Relaxed structures from a DFT study of Ru substituting for Al at the coincidence interface of RuAl(110) with Si-terminated 3C-SiC(111)

They can include metastable forms and reference structures, such as a clean host or a free molecule. Learned potentials proposed many of the starting structures, and made any amorphous part.

A periodic cell (Al77C80Ru79Si80), relaxed in r2SCAN with the first 66 atoms held:
316
Lattice="-8.9482 8.4365 0 -5.9655 -12.6547 0 -0.5415 -0.1772 22.9711" pbc="T T T"
Si -8.289 -10.577 20.204
Si -5.266 -9.76 20.234
Si -10.53 -8.459 20.198
Si -4.512 -6.818 20.2
Si -12.781 -6.377 20.186
Si -9.772 -5.571 20.23
Si -6.78 -4.674 20.187
Si -14.988 -4.277 20.176
Si -3.815 -3.89 20.176
Si -11.979 -3.455 20.225
Si -9.026 -2.583 20.207
Si -6.049 -1.75 20.206
Si -3.044 -0.958 20.249
Si -11.249 -0.465 20.199
Si -8.294 0.38 20.213
Si -5.274 1.254 20.211
Si -10.504 2.497 20.154
Si -7.533 3.328 20.23
Si -9.776 5.386 20.202
Si -7.515 -7.658 20.253
C -7.003 -9.369 20.807
C -9.242 -7.257 20.842
C -3.278 -5.556 20.793
C -11.516 -5.171 20.834
C -8.513 -4.281 20.769
C -5.529 -3.414 20.829
C -2.553 -2.675 20.818
C -10.742 -2.168 20.755
C -12.961 -0.067 20.777
C -10.011 0.809 20.804
C -7.011 1.589 20.839
C -9.258 3.713 20.79
C -6.299 4.602 20.774
C -8.579 6.693 20.828
C -6.235 -6.356 20.936
C -13.73 -3.068 20.883
C -7.768 -1.312 20.882
C -4.812 -0.457 20.858
C -1.851 0.372 20.894
C -4.04 2.533 20.858
Ru -6.372 -0.106 22.499
Ru -6.388 -4.475 22.636
Ru -15.377 -4.432 22.608
Ru -3.488 -0.151 22.619
Ru -9.481 -8.559 22.699
Ru -6.478 -8.618 22.744
Ru -3.326 -4.41 22.695
Ru -9.369 -4.341 22.678
Ru -9.439 -0.077 22.74
Al -11.008 1.851 22.734
Al -10.937 -6.439 22.801
Ru -12.351 -4.352 22.76
Al -4.968 -2.362 22.795
Al -2.024 -2.256 22.817
Al -10.909 -2.214 22.808
Al -7.884 -2.237 22.832
Al -7.847 1.945 22.787
Ru -6.439 4.141 22.818
Al -7.944 6.161 22.79
Al -7.885 -10.7 22.891
Al -7.975 -6.51 22.857
Al -4.991 -6.472 22.894
Al -13.923 -2.303 22.874
Ru -12.575 -0.149 22.872
Al -4.851 2.02 22.853
Ru -9.382 3.953 22.886
Al -7.369 -4.182 1.837
Al -4.389 -4.201 1.838
Ru -5.879 -2.082 1.83
Ru -8.899 2.178 1.824
Ru -8.884 6.324 1.835
Ru -5.905 -10.544 1.909
Al -10.322 -8.409 1.907
Al -7.415 -8.405 1.864
Ru -11.86 -6.302 1.897
Ru -8.898 -6.266 1.892
Ru -5.919 -6.297 1.932
Al -13.362 -4.201 1.898
Al -10.404 -4.169 1.911
Ru -11.878 -2.056 1.88
Ru -8.87 -2.085 1.852
Ru -2.928 -2.061 1.856
Al -10.33 0.022 1.907
Al -7.376 0.029 1.867
Al -4.42 0.021 1.852
Al -1.396 0.004 1.886
Ru -11.867 2.106 1.904
Ru -5.878 2.126 1.857
Ru -2.895 2.1 1.907
Al -4.48 -8.415 1.983
Al -7.351 4.247 1.99
Al -10.451 4.254 1.953
Al -7.368 -10.534 4.036
Ru -8.865 -8.418 3.99
Ru -5.926 -8.416 4.022
Al -10.372 -6.3 4.013
Al -7.398 -6.29 4.017
Al -4.414 -6.303 4.039
Ru -14.846 -4.207 3.996
Ru -11.884 -4.197 3.994
Ru -8.882 -4.171 3.977
Ru -5.885 -4.17 3.973
Ru -2.939 -4.198 4.002
Al -13.363 -2.079 4.031
Al -10.404 -2.073 3.961
Al -7.384 -2.074 3.956
Al -4.372 -2.075 3.969
Al -1.426 -2.09 3.999
Ru -11.87 0.041 4.012
Ru -8.882 0.028 3.988
Ru -5.893 0.016 3.969
Ru -2.904 0.022 3.986
Al -10.365 2.137 4.016
Al -7.411 2.138 3.982
Al -4.408 2.128 4.01
Ru -8.901 4.241 4.003
Ru -5.881 4.237 4
Al -7.406 6.339 3.994
Al -10.368 -8.415 6.079
Al -7.38 -8.416 6.112
Al -4.414 -8.402 6.118
Ru -11.892 -6.299 6.103
Ru -8.87 -6.293 6.113
Al -13.372 -4.184 6.107
Al -10.384 -4.195 6.051
Al -7.39 -4.189 6.056
Al -4.395 -4.202 6.11
Ru -11.859 -2.067 6.131
Ru -8.905 -2.072 6.069
Ru -5.88 -2.1 6.075
Ru -2.909 -2.09 6.145
Al -10.391 0.046 6.093
Al -7.389 0.029 6.074
Al -4.393 0.018 6.069
Al -1.419 0.012 6.116
Ru -5.917 2.121 6.099
Ru -2.901 2.113 6.11
Ru -11.863 2.153 6.149
Al -10.384 4.246 6.119
Al -7.403 4.233 6.071
Ru -8.887 6.342 6.143
Ru -5.89 -10.523 6.167
Ru -5.902 -6.297 6.158
Ru -8.895 2.141 6.157
Ru -8.896 -4.189 8.14
Ru -7.403 -2.04 8.122
Al -4.416 2.162 8.113
Al -7.395 -10.542 8.246
Ru -8.87 -8.42 8.17
Al -10.371 -6.329 8.152
Ru -14.855 -4.221 8.245
Ru -11.835 -4.196 8.168
Ru -5.935 -4.228 8.189
Al -10.4 -2.051 8.204
Al -4.398 -2.124 8.23
Ru -5.863 0.013 8.172
Ru -2.944 -0.022 8.243
Ru -11.866 0.096 8.246
Ru -8.894 0.062 8.195
Al -7.378 2.147 8.243
Ru -8.868 4.275 8.238
Ru -5.932 4.264 8.16
Ru -5.893 -8.381 8.256
Al -7.409 -6.321 8.279
Al -4.41 -6.299 8.296
Ru -2.912 -4.178 8.277
Al -13.322 -2.066 8.281
Al -1.417 -2.084 8.332
Al -10.382 2.184 8.32
Al -7.4 6.381 8.289
Al -10.402 -8.415 10.111
Al -7.433 -8.499 10.201
Al -7.511 -4.161 10.185
Al -4.513 -4.213 10.162
Al -13.245 -4.112 10.184
Al -10.326 -4.099 10.203
Al -7.307 0.011 10.198
Al -10.412 0.114 10.245
Al -10.256 4.221 10.229
Al -7.353 4.272 10.21
Al -4.422 -8.436 10.286
Ru -5.944 -2.118 10.278
Ru -8.912 -2.036 10.276
Al -4.429 -0.118 10.301
Al -1.487 0.046 10.256
Ru -5.74 2.079 10.318
Ru -2.993 2.106 10.338
Ru -5.878 -10.542 10.368
Ru -11.811 -6.301 10.355
Ru -9.037 -6.278 10.357
Ru -11.789 -2.049 10.458
Ru -8.77 2.084 10.521
Ru -11.964 2.224 10.647
Ru -6.077 -6.29 10.818
Ru -8.818 6.544 10.782
Ru -2.898 -2.302 10.866
Si -10.404 2.402 12.531
Si -8.297 -10.54 12.601
Si -5.361 -9.772 12.587
Si -4.508 -6.831 12.607
Si -12.74 -6.391 12.559
Si -9.746 -5.512 12.574
Si -15.007 -4.197 12.623
Si -11.997 -3.298 12.62
Si -9.037 -2.533 12.616
Si -6.062 -1.662 12.593
Si -11.316 -0.588 12.642
Si -5.353 1.323 12.624
Si -7.617 3.243 12.614
Si -10.57 -8.499 12.671
Si -7.589 -7.582 12.654
Si -6.783 -4.625 12.677
Si -3.855 -3.782 12.655
Si -3.119 -0.776 12.712
Si -8.333 0.463 12.66
Si -9.812 5.431 12.666
C -3.28 -5.511 13.133
C -6.284 -6.352 13.202
C -11.51 -5.067 13.19
C -2.587 -2.522 13.219
C -8.526 6.715 13.174
C -7.07 -9.279 13.287
C -9.316 -7.211 13.287
C -8.522 -4.239 13.28
C -5.551 -3.376 13.306
C -13.751 -2.992 13.308
C -7.786 -1.259 13.278
C -4.839 -0.387 13.299
C -13.04 -0.078 13.275
C -1.82 0.422 13.292
C -10.076 0.738 13.307
C -4.064 2.508 13.343
C -9.321 3.756 13.296
C -6.35 4.568 13.252
C -10.731 -2.174 13.41
C -7.063 1.644 13.379
Si -3.299 -5.542 15.106
Si -11.518 -5.095 15.121
Si -8.54 6.703 15.134
Si -7.06 -9.3 15.173
Si -9.293 -7.211 15.179
Si -6.287 -6.371 15.154
Si -8.533 -4.247 15.165
Si -5.558 -3.397 15.177
Si -13.76 -2.989 15.177
Si -2.597 -2.55 15.164
Si -10.761 -2.158 15.232
Si -7.792 -1.283 15.17
Si -4.826 -0.418 15.182
Si -13.023 -0.06 15.161
Si -1.827 0.407 15.18
Si -10.043 0.774 15.177
Si -7.052 1.653 15.217
Si -4.061 2.505 15.208
Si -9.303 3.75 15.167
Si -6.32 4.588 15.151
C -5.035 -5.111 15.74
C -11.043 4.182 15.749
C -6.547 -10.996 15.799
C -8.778 -8.888 15.829
C -5.798 -8.055 15.793
C -11.036 -6.789 15.768
C -8.022 -5.951 15.775
C -13.264 -4.697 15.761
C -10.267 -3.863 15.818
C -7.284 -2.986 15.797
C -4.312 -2.128 15.788
C -12.512 -1.74 15.815
C -1.328 -1.309 15.762
C -9.515 -0.892 15.831
C -6.546 -0.035 15.836
C -3.555 0.807 15.825
C -11.778 1.216 15.767
C -8.803 2.061 15.8
C -5.802 2.918 15.82
C -8.052 5.015 15.772
Si -6.544 -10.999 17.686
Si -8.777 -8.887 17.712
Si -5.791 -8.065 17.698
Si -11.03 -6.794 17.672
Si -8.024 -5.959 17.686
Si -5.041 -5.119 17.654
Si -13.259 -4.692 17.665
Si -10.269 -3.857 17.704
Si -7.286 -2.993 17.684
Si -4.309 -2.149 17.687
Si -12.504 -1.738 17.697
Si -1.328 -1.321 17.681
Si -9.519 -0.887 17.697
Si -6.543 -0.034 17.711
Si -3.557 0.805 17.708
Si -11.768 1.209 17.665
Si -8.784 2.056 17.683
Si -5.796 2.922 17.695
Si -11.033 4.169 17.659
Si -8.044 5.004 17.675
C -8.275 -10.593 18.324
C -5.285 -9.768 18.322
C -10.515 -8.472 18.302
C -7.51 -7.632 18.34
C -4.548 -6.798 18.302
C -12.774 -6.379 18.291
C -9.767 -5.553 18.319
C -6.769 -4.696 18.288
C -15.003 -4.266 18.29
C -3.814 -3.848 18.277
C -12.015 -3.444 18.313
C -9.007 -2.583 18.315
C -6.036 -1.731 18.322
C -3.062 -0.898 18.337
C -11.253 -0.472 18.292
C -8.275 0.37 18.324
C -5.284 1.232 18.328
C -10.523 2.475 18.271
C -7.532 3.31 18.312
C -9.779 5.422 18.289

A periodic cell (Al77C80Ru79Si80, net moment 1.3 μB), relaxed in r2SCAN with the first 66 atoms held:
316
Lattice="-8.9482 8.4365 0 -5.9655 -12.6547 0 -0.5415 -0.1772 22.9711" pbc="T T T"
Si -8.289 -10.577 20.204
Si -5.266 -9.76 20.234
Si -10.53 -8.459 20.198
Si -4.512 -6.818 20.2
Si -12.781 -6.377 20.186
Si -9.772 -5.571 20.23
Si -6.78 -4.674 20.187
Si -14.988 -4.277 20.176
Si -3.815 -3.89 20.176
Si -11.979 -3.455 20.225
Si -9.026 -2.583 20.207
Si -6.049 -1.75 20.206
Si -3.044 -0.958 20.249
Si -11.249 -0.465 20.199
Si -8.294 0.38 20.213
Si -5.274 1.254 20.211
Si -10.504 2.497 20.154
Si -7.533 3.328 20.23
Si -9.776 5.386 20.202
Si -7.515 -7.658 20.253
C -7.003 -9.369 20.807
C -9.242 -7.257 20.842
C -3.278 -5.556 20.793
C -11.516 -5.171 20.834
C -8.513 -4.281 20.769
C -5.529 -3.414 20.829
C -2.553 -2.675 20.818
C -10.742 -2.168 20.755
C -12.961 -0.067 20.777
C -10.011 0.809 20.804
C -7.011 1.589 20.839
C -9.258 3.713 20.79
C -6.299 4.602 20.774
C -8.579 6.693 20.828
C -6.235 -6.356 20.936
C -13.73 -3.068 20.883
C -7.768 -1.312 20.882
C -4.812 -0.457 20.858
C -1.851 0.372 20.894
C -4.04 2.533 20.858
Ru -6.372 -0.106 22.499
Ru -6.388 -4.475 22.636
Ru -15.377 -4.432 22.608
Ru -3.488 -0.151 22.619
Ru -9.481 -8.559 22.699
Ru -6.478 -8.618 22.744
Ru -3.326 -4.41 22.695
Ru -9.369 -4.341 22.678
Ru -9.439 -0.077 22.74
Al -11.008 1.851 22.734
Al -10.937 -6.439 22.801
Ru -12.351 -4.352 22.76
Al -4.968 -2.362 22.795
Al -2.024 -2.256 22.817
Al -10.909 -2.214 22.808
Al -7.884 -2.237 22.832
Al -7.847 1.945 22.787
Ru -6.439 4.141 22.818
Al -7.944 6.161 22.79
Al -7.885 -10.7 22.891
Al -7.975 -6.51 22.857
Al -4.991 -6.472 22.894
Al -13.923 -2.303 22.874
Ru -12.575 -0.149 22.872
Al -4.851 2.02 22.853
Ru -9.382 3.953 22.886
Al -7.364 -4.177 1.83
Al -4.385 -4.197 1.837
Ru -5.875 -2.077 1.836
Ru -8.895 2.189 1.825
Ru -8.88 6.329 1.837
Ru -5.899 -10.538 1.91
Al -10.315 -8.402 1.905
Al -7.41 -8.402 1.865
Ru -11.854 -6.294 1.899
Ru -8.892 -6.262 1.891
Ru -5.913 -6.295 1.932
Al -13.354 -4.195 1.902
Al -10.397 -4.163 1.913
Ru -11.867 -2.051 1.886
Ru -8.864 -2.078 1.86
Ru -2.928 -2.057 1.863
Al -10.325 0.027 1.905
Al -7.369 0.035 1.858
Al -4.414 0.027 1.852
Al -1.391 0.008 1.89
Ru -11.86 2.113 1.905
Ru -5.874 2.137 1.855
Ru -2.89 2.105 1.905
Al -4.471 -8.411 1.985
Al -10.445 4.264 1.955
Al -7.346 4.257 1.988
Al -7.364 -10.526 4.033
Ru -8.856 -8.408 3.989
Ru -5.913 -8.409 4.021
Al -10.361 -6.289 4.014
Al -7.39 -6.288 4.023
Al -4.395 -6.298 4.039
Ru -14.833 -4.194 3.999
Ru -11.868 -4.183 4.001
Ru -8.863 -4.174 3.971
Ru -5.878 -4.18 3.963
Ru -2.933 -4.181 4.003
Al -13.344 -2.069 4.03
Al -10.37 -2.064 3.992
Al -7.374 -2.065 3.982
Al -4.39 -2.066 4.001
Al -1.413 -2.077 4.002
Ru -11.848 0.047 4.015
Ru -5.887 0.037 3.958
Ru -2.898 0.027 3.99
Ru -8.866 0.053 3.976
Al -4.396 2.138 4.005
Al -10.359 2.153 4.02
Al -7.399 2.152 3.983
Ru -8.887 4.254 4.004
Ru -5.871 4.25 3.996
Al -7.394 6.354 3.999
Al -10.364 -8.397 6.072
Al -7.368 -8.408 6.107
Al -4.389 -8.389 6.106
Ru -11.87 -6.276 6.106
Ru -8.853 -6.294 6.122
Al -13.359 -4.171 6.113
Al -10.355 -4.175 6.054
Al -7.373 -4.167 6.053
Al -4.393 -4.176 6.11
Ru -11.845 -2.053 6.144
Ru -8.886 -2.052 6.091
Ru -5.876 -2.07 6.094
Ru -2.88 -2.077 6.147
Al -7.377 0.046 6.077
Al -4.382 0.032 6.07
Al -1.4 0.031 6.113
Al -10.363 0.062 6.103
Ru -5.904 2.147 6.091
Ru -2.897 2.139 6.114
Ru -8.872 2.17 6.15
Al -10.362 4.26 6.117
Al -7.373 4.261 6.081
Ru -5.869 -10.501 6.159
Ru -5.884 -6.3 6.156
Ru -11.85 2.172 6.16
Ru -8.868 6.36 6.153
Ru -8.883 -4.157 8.131
Al -7.398 -2.047 8.13
Al -4.422 2.143 8.116
Al -7.372 -10.538 8.192
Ru -8.825 -8.404 8.201
Al -10.348 -6.276 8.157
Ru -11.825 -4.16 8.175
Ru -5.912 -4.191 8.184
Al -4.372 -2.102 8.223
Al -10.37 -2.002 8.247
Ru -5.845 0.026 8.157
Ru -2.905 -0.01 8.248
Ru -11.874 0.128 8.246
Ru -8.866 0.091 8.197
Ru -8.83 4.288 8.241
Ru -5.878 4.287 8.179
Ru -5.905 -8.363 8.272
Al -7.375 -6.272 8.284
Al -4.418 -6.257 8.311
Ru -14.829 -4.199 8.266
Ru -2.873 -4.164 8.267
Al -1.389 -2.074 8.335
Al -13.302 -2.042 8.27
Al -10.338 2.182 8.325
Al -7.332 2.162 8.258
Al -7.362 6.398 8.296
Al -10.335 -8.381 10.149
Al -4.478 -4.153 10.143
Al -13.222 -4.106 10.199
Al -7.507 -4.139 10.168
Al -10.3 -4.02 10.192
Al -10.384 0.117 10.233
Al -7.254 0.082 10.187
Al -10.223 4.231 10.228
Al -7.315 4.285 10.218
Ru -5.885 -10.477 10.336
Al -4.417 -8.367 10.287
Ru -9.004 -6.237 10.33
Ru -5.96 -2.08 10.251
Ru -8.816 -1.997 10.31
Al -4.421 -0.107 10.284
Al -1.452 0.034 10.261
Ru -2.913 2.098 10.288
Ru -7.472 -8.464 10.371
Ru -11.77 -6.273 10.379
Ru -5.674 2.129 10.355
Ru -11.822 -2.013 10.454
Ru -8.736 2.103 10.537
Ru -6.02 -6.161 10.704
Ru -11.931 2.268 10.658
Ru -8.794 6.554 10.803
Ru -2.874 -2.288 10.858
Si -10.406 2.399 12.535
Si -8.34 -10.564 12.614
Si -5.377 -9.783 12.589
Si -7.63 -7.635 12.615
Si -4.546 -6.816 12.595
Si -12.751 -6.404 12.565
Si -9.754 -5.534 12.56
Si -15.018 -4.222 12.637
Si -3.867 -3.794 12.645
Si -12.007 -3.303 12.61
Si -9.051 -2.548 12.625
Si -6.083 -1.667 12.576
Si -11.333 -0.592 12.627
Si -5.368 1.317 12.636
Si -7.632 3.233 12.619
Si -10.602 -8.524 12.688
Si -6.787 -4.654 12.652
Si -3.136 -0.794 12.712
Si -8.343 0.467 12.655
Si -9.821 5.422 12.674
C -3.298 -5.521 13.127
C -6.324 -6.387 13.184
C -11.518 -5.077 13.176
C -2.6 -2.538 13.217
C -8.536 6.701 13.187
C -7.087 -9.322 13.285
C -9.337 -7.231 13.285
C -8.53 -4.255 13.266
C -5.569 -3.384 13.285
C -13.764 -3.005 13.299
C -7.804 -1.261 13.271
C -4.855 -0.401 13.295
C -13.06 -0.076 13.256
C -1.836 0.401 13.289
C -10.089 0.732 13.303
C -9.334 3.749 13.306
C -6.373 4.559 13.266
C -10.743 -2.179 13.401
C -7.075 1.637 13.39
C -4.081 2.492 13.364
Si -6.31 -6.385 15.138
Si -3.311 -5.55 15.1
Si -11.525 -5.104 15.116
Si -13.038 -0.063 15.149
Si -8.548 6.693 15.142
Si -7.073 -9.317 15.171
Si -9.305 -7.219 15.173
Si -8.542 -4.258 15.156
Si -5.57 -3.403 15.161
Si -13.771 -2.997 15.172
Si -2.607 -2.56 15.164
Si -10.771 -2.164 15.226
Si -7.806 -1.288 15.167
Si -4.838 -0.429 15.18
Si -1.839 0.396 15.181
Si -10.054 0.767 15.174
Si -7.063 1.646 15.224
Si -4.073 2.496 15.22
Si -9.314 3.743 15.174
Si -6.333 4.581 15.159
C -5.051 -5.121 15.726
C -6.556 -11.009 15.801
C -8.787 -8.896 15.831
C -5.813 -8.066 15.786
C -11.046 -6.796 15.768
C -8.037 -5.958 15.774
C -13.27 -4.703 15.758
C -10.276 -3.869 15.81
C -7.295 -2.993 15.789
C -4.323 -2.138 15.784
C -12.523 -1.744 15.806
C -1.337 -1.319 15.764
C -9.527 -0.898 15.829
C -6.556 -0.044 15.835
C -3.566 0.796 15.827
C -11.791 1.209 15.763
C -8.815 2.053 15.803
C -5.813 2.911 15.828
C -11.055 4.174 15.751
C -8.063 5.008 15.781
Si -5.05 -5.124 17.645
Si -6.55 -11.005 17.687
Si -8.782 -8.891 17.712
Si -5.798 -8.07 17.693
Si -11.035 -6.797 17.671
Si -8.031 -5.962 17.683
Si -13.262 -4.696 17.664
Si -10.274 -3.86 17.7
Si -7.292 -2.998 17.679
Si -4.316 -2.155 17.684
Si -12.51 -1.741 17.692
Si -1.335 -1.327 17.682
Si -9.526 -0.891 17.695
Si -6.549 -0.039 17.711
Si -3.563 0.798 17.709
Si -11.775 1.205 17.662
Si -8.791 2.052 17.684
Si -5.803 2.918 17.699
Si -11.041 4.164 17.66
Si -8.05 5 17.681
C -8.28 -10.598 18.324
C -5.29 -9.772 18.32
C -10.52 -8.475 18.303
C -7.515 -7.636 18.34
C -4.555 -6.802 18.298
C -12.779 -6.382 18.292
C -9.772 -5.555 18.319
C -6.775 -4.7 18.285
C -15.008 -4.271 18.291
C -3.821 -3.853 18.275
C -12.019 -3.446 18.31
C -9.012 -2.587 18.312
C -6.042 -1.736 18.32
C -3.067 -0.904 18.337
C -11.26 -0.475 18.29
C -8.281 0.366 18.324
C -5.29 1.227 18.328
C -10.53 2.47 18.271
C -7.539 3.306 18.315
C -9.785 5.417 18.29
